Relaxed crystal structures

PbGeTe2 (Fd-3m), relaxed in r2SCAN+rVV10:
{"group": "Fd-3m", "origin": 2, "cell": {"a": 12.438}, "sites": [["Pb", "16c", 0, 0, 0], ["Ge", "16d", 0.5, 0.5, 0.5], ["Te", "32e", 0.2585, 0.2585, 0.2585]]}

PbGeTe2 (R3m), no spin, relaxed in r2SCAN+rVV10:
{"group": "R3m", "cell": {"a": 8.763, "c": 22.097}, "sites": [["Pb", "3a", 0, 0, 0.007], ["Pb", "9b", 0.5003, 0.4997, 0.5082], ["Ge", "3a", 0, 0, 0.5151], ["Ge", "9b", 0.4971, 0.5029, 0.0101], ["Te", "3a", 0, 0, 0.2576], ["Te", "3a", 0, 0, 0.7406], ["Te", "9b", 0.1769, 0.8231, 0.0789], ["Te", "9b", 0.823, 0.177, 0.9182]]}

PbPuTe2 (R-3m), relaxed in r2SCAN+rVV10:
{"group": "R-3m", "cell": {"a": 4.545, "c": 22.588}, "sites": [["Pb", "3a", 0, 0, 0], ["Pu", "3b", 0, 0, 0.5], ["Te", "6c", 0, 0, 0.2478]]}

CaPbTe2 (R-3m), no spin, relaxed in r2SCAN+rVV10:
{"group": "R-3m", "cell": {"a": 4.538, "c": 22.435}, "sites": [["Pb", "3a", 0, 0, 0], ["Ca", "3b", 0, 0, 0.5], ["Te", "6c", 0, 0, 0.2474]]}

Pa2PbTe (Fm-3m), relaxed in r2SCAN+rVV10:
{"group": "Fm-3m", "cell": {"a": 7.61}, "sites": [["Pa", "8c", 0.25, 0.25, 0.25], ["Pb", "4a", 0, 0, 0], ["Te", "4b", 0.5, 0.5, 0.5]]}

PbPaTe (I4/mmm), relaxed in r2SCAN+rVV10:
{"group": "I4/mmm", "cell": {"a": 4.353, "c": 18.281}, "sites": [["Pb", "4c", 0, 0.5, 0], ["Pa", "4e", 0, 0, 0.1366], ["Te", "4e", 0, 0, 0.3136]]}

PbSnTe2 (Fd-3m), relaxed in r2SCAN+rVV10:
{"group": "Fd-3m", "origin": 2, "cell": {"a": 12.826}, "sites": [["Pb", "16c", 0, 0, 0], ["Sn", "16d", 0.5, 0.5, 0.5], ["Te", "32e", 0.2527, 0.2527, 0.2527]]}

Pb2SnGeTe4 (Imma), relaxed in r2SCAN+rVV10:
{"group": "Imma", "cell": {"a": 8.954, "b": 8.918, "c": 12.64}, "sites": [["Pb", "4a", 0, 0, 0], ["Pb", "4d", 0.25, 0.25, 0.75], ["Ge", "4b", 0, 0, 0.5], ["Sn", "4c", 0.25, 0.25, 0.25], ["Te", "8h", 0, 0.0055, 0.2586], ["Te", "8i", 0.267, 0.25, 0.0027]]}

Pb3Sn2GeTe6 (P-3m1), relaxed in r2SCAN+rVV10:
{"group": "P-3m1", "cell": {"a": 4.478, "c": 22.092}, "sites": [["Ge", "1a", 0, 0, 0], ["Te", "2d", "1/3", "2/3", 0.0721], ["Pb", "2d", "1/3", "2/3", 0.84], ["Te", "2c", 0, 0, 0.248], ["Sn", "2d", "1/3", "2/3", 0.33], ["Te", "2d", "1/3", "2/3", 0.5877], ["Pb", "1b", 0, 0, 0.5]]}

Pb3Sn2GeTe6 (P3m1), no spin, relaxed in r2SCAN+rVV10:
{"group": "P3m1", "cell": {"a": 4.474, "c": 22.194}, "sites": [["Ge", "1a", 0, 0, 0.008], ["Te", "1b", "1/3", "2/3", 0.0755], ["Te", "1c", "2/3", "1/3", 0.9313], ["Pb", "1b", "1/3", "2/3", 0.8481], ["Pb", "1c", "2/3", "1/3", 0.1683], ["Te", "1a", 0, 0, 0.2514], ["Te", "1a", 0, 0, 0.7553], ["Sn", "1b", "1/3", "2/3", 0.3377], ["Sn", "1c", "2/3", "1/3", 0.6775], ["Te", "1b", "1/3", "2/3", 0.5911], ["Te", "1c", "2/3", "1/3", 0.4157], ["Pb", "1a", 0, 0, 0.5081]]}

Pb2InSbTe4 (R-3m), relaxed in r2SCAN+rVV10:
{"group": "R-3m", "cell": {"a": 4.508, "c": 45.234}, "sites": [["In", "3a", 0, 0, 0], ["Sb", "3b", 0, 0, 0.5], ["Pb", "6c", 0, 0, 0.2522], ["Te", "6c", 0, 0, 0.1292], ["Te", "6c", 0, 0, 0.3761]]}
